Relaxed structures from a DFT study of these cases:
- solid Zr(C17H33N2Si2)(Me) (C17H33N2Si2 has SMILES CC(C)(C)[N-][Si](C)(C)c1cc[c-]([Si](C)(C)[N-]C(C)(C)C)c1); molecular crystal, 4 formula units per primitive cell
- gaseous Zr(C17H33N2Si2)(Me) (C17H33N2Si2 has SMILES CC(C)(C)[N-][Si](C)(C)c1cc[c-]([Si](C)(C)[N-]C(C)(C)C)c1); 4 formula units per primitive cell

They can include metastable forms, forms that only their symmetry keeps from distorting, and reference structures, such as a clean host or a free molecule. Many lattices were held, and may come from another functional.

The crystal (ZrSi2C18H36N2), relaxed in rev-vdW-DF2 with the lattice free:
{"group": "P2_1/c", "cell": {"a": 11.066, "b": 13.851, "c": 15.722, "beta": 114.4}, "sites": [["C", "4e", 0.0434, 0.6674, 0.1268], ["C", "4e", 0.1002, 0.0272, 0.1374], ["C", "4e", 0.1299, 0.2449, 0.1772], ["C", "4e", 0.1486, 0.5789, 0.9656], ["C", "4e", 0.1837, 0.6645, 0.206], ["C", "4e", 0.184, 0.5855, 0.2749], ["C", "4e", 0.2136, 0.7361, 0.7543], ["C", "4e", 0.2172, 0.1064, 0.9752], ["C", "4e", 0.2402, 0.7089, 0.5161], ["C", "4e", 0.3168, 0.2314, 0.5382], ["C", "4e", 0.3346, 0.1586, 0.0516], ["C", "4e", 0.3383, 0.1029, 0.3108], ["C", "4e", 0.3919, 0.0095, 0.3452], ["C", "4e", 0.4411, 0.6206, 0.078], ["C", "4e", 0.4422, 0.1702, 0.3603], ["C", "4e", 0.4509, 0.0745, 0.7718], ["C", "4e", 0.4629, 0.1297, 0.0431], ["C", "4e", 0.4754, 0.5201, 0.0882], ["H", "4e", 0.0161, 0.0476, 0.072], ["H", "4e", 0.018, 0.5975, 0.0904], ["H", "4e", 0.0311, 0.1828, 0.3453], ["H", "4e", 0.0345, 0.7245, 0.0756], ["H", "4e", 0.0438, 0.5948, 0.9489], ["H", "4e", 0.0593, 0.0051, 0.1877], ["H", "4e", 0.064, 0.237, 0.2137], ["H", "4e", 0.067, 0.2361, 0.6042], ["H", "4e", 0.1116, 0.6017, 0.3044], ["H", "4e", 0.1223, 0.1272, 0.9773], ["H", "4e", 0.1394, 0.7161, 0.7813], ["H", "4e", 0.1437, 0.6813, 0.5104], ["H", "4e", 0.1485, 0.5363, 0.6226], ["H", "4e", 0.1583, 0.5152, 0.2389], ["H", "4e", 0.1628, 0.5838, 0.9002], ["H", "4e", 0.168, 0.5035, 0.9902], ["H", "4e", 0.1978, 0.1943, 0.7093], ["H", "4e", 0.2109, 0.125, 0.9051], ["H", "4e", 0.2129, 0.6803, 0.7041], ["H", "4e", 0.226, 0.2072, 0.5445], ["H", "4e", 0.2283, 0.0275, 0.9842], ["H", "4e", 0.2414, 0.7023, 0.4466], ["H", "4e", 0.2818, 0.5782, 0.3341], ["H", "4e", 0.3105, 0.2091, 0.4692], ["H", "4e", 0.3126, 0.7353, 0.813], ["H", "4e", 0.3182, 0.6613, 0.5645], ["H", "4e", 0.3407, 0.5591, 0.821], ["H", "4e", 0.3696, 0.1086, 0.7119], ["H", "4e", 0.402, 0.1945, 0.5925], ["H", "4e", 0.4085, 0.0388, 0.5523], ["H", "4e", 0.422, 0.0748, 0.8314], ["H", "4e", 0.4376, 0.2474, 0.3443], ["H", "4e", 0.4517, 0.6683, 0.4038], ["H", "4e", 0.4604, 0.6205, 0.7098], ["H", "4e", 0.4612, 0.1494, 0.9747], ["H", "4e", 0.4792, 0.0511, 0.0527], ["N", "4e", 0.286, 0.642, 0.1709], ["N", "4e", 0.348, 0.1311, 0.1456], ["Si", "4e", 0.2227, 0.1288, 0.1864], ["Si", "4e", 0.2691, 0.6617, 0.0564], ["Zr", "4e", 0.4799, 0.5819, 0.2397]]}

A free molecule (18 C, 36 H, 2 N, 2 Si and 1 Zr atoms), relaxed in rev-vdW-DF2:
59
pbc="F F F"
H -2.943 -0.235 1.304
H -1.353 -0.431 2.12
H -2.748 -1.364 2.675
H 0.004 -2.529 1.794
H -0.638 -3.876 0.822
H -1.387 -3.482 2.392
H -3.837 -2.14 -0.17
H -3.677 -3.216 1.25
H -2.916 -3.666 -0.292
H -1.091 1.578 2.274
H -0.594 3.234 1.858
H -0.36 2.608 3.518
H 1.462 0.867 3.975
H 0.779 -0.207 2.721
H 2.484 0.287 2.628
H 3.103 2.706 2.11
H 2.035 3.255 3.418
H 1.811 3.895 1.77
H -3.13 -3.23 -2.666
H -2.192 -2.613 -4.045
H -3.098 -1.484 -3.004
H -0.598 -4.644 -1.494
H 0.928 -3.743 -1.331
H 0.271 -4.104 -2.948
H 4.479 1.221 0.861
H 3.801 -0.257 0.144
H 4.727 0.882 -0.867
H 1.921 4.108 -1.093
H 3.447 3.544 -1.822
H 3.402 4.021 -0.109
H -1.86 2.932 -1.1
H -2.636 2.01 0.208
H -2.925 1.558 -1.489
H -1.34 0.605 -3.601
H 0.346 2.553 -2.864
H 1.937 -1.221 -1.392
N -1.209 -1.453 -0.375
N 1.083 1.483 0.615
C -2.258 -0.96 1.774
C -0.919 -3.05 1.492
C -3.152 -2.816 0.367
C -0.322 2.346 2.449
C 1.473 0.63 2.898
C 2.067 2.995 2.348
C -1.876 -2.069 0.787
C 1.08 1.854 2.05
C -2.489 -2.402 -3.005
C 0 -3.821 -1.917
C 3.999 0.81 -0.042
C 2.834 3.52 -0.906
C -2.154 1.915 -0.785
C -0.394 0.457 -3.082
C 0.499 1.488 -2.693
C 1.343 -0.494 -1.953
C 0.108 -0.799 -2.609
C 1.593 0.913 -1.966
Si -0.951 -2.198 -1.94
Si 2.42 1.731 -0.491
Zr -0.391 0.499 -0.57
